Relaxed surfaces of Te6SbBi3 (R3m)

Miller indices refer to the conventional cell with roughly a = 4.4 Å, c = 62.6 Å. A slab's termination, or an adsorbate's site, needn't be the most stable one. Unless it was free, the lattice is the bulk crystal's, which may come from another functional.

A (0001) slab (3 Bi, 1 Sb and 6 Te atoms), relaxed in r2SCAN with the first 4 atoms held:
10
Lattice="4.3894 0 0 -2.1947 3.8014 0 0 0 32.6872" pbc="T T F"
Sb 0 0 12.979
Te 0 2.534 14.624
Te 2.195 1.267 17.889
Bi 0 0 19.609
Te 0 0 7.24
Bi 0 2.534 8.96
Te 2.195 1.267 11.029
Te 0 2.534 21.67
Bi 2.195 1.267 23.735
Te 0 0 25.449

A (11-20) slab (15 Bi, 5 Sb and 30 Te atoms), relaxed in r2SCAN with the first 10 atoms held:
50
Lattice="7.6027 0 0 2.5342 21.5276 0 0 0 23.2389" pbc="T T F"
Bi 2.534 2.036 11.619
Te 5.068 3.754 11.619
Te 7.603 7.055 11.619
Bi 2.534 8.781 11.619
Te 5.068 10.848 11.619
Sb 7.603 12.804 11.619
Te 2.534 14.449 11.619
Te 5.068 17.714 11.619
Bi 7.603 19.433 11.619
Te 2.534 21.497 11.619
Te 5.108 3.678 7.216
Te 7.556 7.178 7.155
Te 5.027 17.816 7.186
Te 10.125 21.491 7.239
Te 5.027 10.846 7.307
Bi 2.718 2.084 7.386
Bi 2.402 8.781 7.387
Te 2.586 14.464 7.412
Bi 7.437 19.418 7.391
Sb 7.882 12.959 7.491
Bi 6.435 1.972 9.27
Bi 6.25 8.766 9.253
Te 8.865 10.831 9.293
Sb 3.937 12.673 9.33
Bi 3.704 19.483 9.256
Te 6.323 21.501 9.263
Te 1.324 3.73 9.42
Te 3.713 7.062 9.399
Te 8.795 17.741 9.422
Te 6.379 14.43 9.474
Te 1.324 3.73 13.819
Te 3.713 7.062 13.84
Te 6.379 14.43 13.764
Te 8.795 17.741 13.817
Te 8.865 10.831 13.946
Sb 3.937 12.673 13.909
Bi 6.435 1.972 13.968
Bi 6.25 8.766 13.986
Bi 3.704 19.483 13.982
Te 6.323 21.501 13.976
Sb 7.882 12.959 15.748
Te 2.586 14.464 15.827
Bi 7.437 19.418 15.848
Bi 2.718 2.084 15.853
Bi 2.402 8.781 15.852
Te 5.027 10.846 15.932
Te 5.108 3.678 16.023
Te 10.125 21.491 16
Te 7.556 7.178 16.084
Te 5.027 17.816 16.053

A (1 0 -1 10) slab (12 Bi, 4 Sb and 24 Te atoms), relaxed in r2SCAN with the first 20 atoms held:
40
Lattice="4.3894 0 0 0 24.98 0 0 0 24.9051" pbc="T T F"
Te 2.195 8.008 10.506
Te 0 20.407 10.559
Bi 0 10.138 10.722
Te 2.195 12.562 10.766
Bi 2.195 22.532 10.779
Te 0 24.953 10.824
Bi 2.195 2.397 10.868
Sb 0 14.891 10.866
Te 0 4.521 11.088
Te 2.195 16.951 11.123
Te 0 9.936 13.782
Te 2.195 22.336 13.835
Bi 2.195 12.066 13.998
Te 0 14.491 14.042
Te 2.195 1.901 14.1
Bi 0 4.326 14.144
Sb 2.195 16.819 14.142
Bi 0 24.461 14.055
Te 2.195 6.449 14.364
Te 0 18.88 14.399
Te 0 5.962 7.308
Te 2.195 18.308 7.379
Bi 2.195 7.908 7.542
Te 0 10.635 7.553
Bi 0 20.259 7.591
Te 2.195 22.951 7.563
Bi 0 0.16 7.875
Te 2.195 2.448 7.933
Sb 2.195 12.738 7.899
Te 0 14.969 8.039
Te 2.195 11.99 16.925
Bi 2.195 1.718 17.047
Bi 0 14.288 16.993
Te 0 24.406 16.994
Bi 2.195 6.613 17.332
Te 2.195 16.468 17.266
Sb 0 19.056 17.27
Te 0 3.905 17.357
Te 2.195 20.937 17.426
Te 0 8.564 17.525

A (10-17) slab (9 Bi, 3 Sb and 18 Te atoms), relaxed in r2SCAN with the first 12 atoms held:
30
Lattice="4.3894 0 0 -2.1947 23.2833 0 0 0 25.0899" pbc="T T F"
Te 2.195 7.971 10.745
Te 0 4.436 10.83
Bi 0 10.049 11.259
Te 2.195 12.443 11.643
Sb 0 14.735 12.069
Te 0 20.24 12.542
Te 2.195 16.738 12.614
Bi 2.195 22.312 13.058
Te 2.195 1.419 13.444
Bi 0 3.813 13.828
Te 2.195 5.885 14.345
Te 0 9.419 14.259
Te 0 6.443 7.263
Bi 2.195 8.322 7.81
Te 0 11.025 8.254
Sb 2.195 13.138 8.747
Te 2.195 18.72 9.061
Te 0 15.23 9.193
Bi 0 20.615 9.606
Te 0 0.017 10.014
Bi 2.195 2.243 10.478
Bi 2.195 11.604 14.642
Te 0 13.826 15.053
Sb 2.195 16.401 15.45
Te 0 18.229 15.942
Te 2.195 21.847 16.057
Bi 2.195 0.738 16.425
Te 0 2.935 16.889
Bi 2.195 5.619 17.292
Te 0 7.513 17.789
